Relaxed point defects in LaSb3Se6 (P21/m)

Each is one defect in a periodic cell, named by the atoms that it adds and removes. Nearby atoms may have rearranged, and its site needn't be the most stable one. Unless it was free, the lattice is the bulk crystal's, which may come from another functional.

One Sb vacancy (La6Sb17Se36), relaxed in r2SCAN+rVV10:
59
Lattice="-2.9327 0 11.7645 0 -12.1452 0 15.0593 12.1452 -11.8975" pbc="T T T"
Se 14.354 0.999 -10.498
Se 14.316 5.067 -10.543
Se 14.405 9.104 -10.543
Se 8.918 -3.052 -6.955
Se 8.979 1.003 -7.039
Se 8.95 5.048 -6.997
Se 11.9 3.011 -5.579
Se 11.921 7.105 -5.582
Se 11.894 -1.005 -5.547
Sb 9.204 -0.978 -5.251
Sb 9.194 2.99 -5.273
Sb 9.243 7.073 -5.206
Sb 12.539 5.045 -3.809
Sb 12.516 9.124 -3.7
Sb 12.43 0.953 -3.642
Se 10.107 5.076 -2.907
Se 10.062 9.127 -2.852
Se 9.93 0.993 -2.832
Se 3.704 -7.071 -2.491
Se 3.758 -2.921 -2.456
Se 3.61 1.007 -2.441
Sb 5.377 -5.03 -1.821
Sb 5.276 3.043 -1.803
Sb 5.305 -0.923 -1.694
Se 7.592 5.084 -0.907
Se 7.61 -3.044 -0.737
La 10.033 3.073 -0.549
La 9.963 7.094 -0.524
La 9.851 -0.992 -0.367
Se 7.664 1.353 -0.071
La 2.176 -7.073 0.33
La 2.271 -3.015 0.361
La 2.218 1.006 0.395
Se 4.533 -5.079 0.65
Se 4.463 3.075 0.674
Se 4.517 -0.98 0.758
Sb 6.759 4.952 1.557
Sb 7.011 -3.059 1.853
Se 8.156 2.58 1.899
Se 8.518 6.906 2.294
Se 8.578 -1.174 2.464
Se 2.04 -5.078 2.734
Se 1.963 -9.099 2.75
Se 1.997 -1.04 2.757
Sb -0.444 -5.132 3.548
Sb -0.558 -1.13 3.468
Sb -0.488 -9.201 3.621
Sb 2.767 -3.029 5.043
Sb 2.797 0.988 5.022
Sb 2.819 -7.101 5.056
Se 0.132 -7.11 5.419
Se 0.095 -3.084 5.403
Se 0.12 0.997 5.413
Se 3.119 -5.069 6.803
Se 3.088 -1.007 6.795
Se 3.122 3.019 6.799
Se -2.143 -9.125 10.348
Se -2.141 -5.023 10.346
Se -2.258 -1.003 10.408
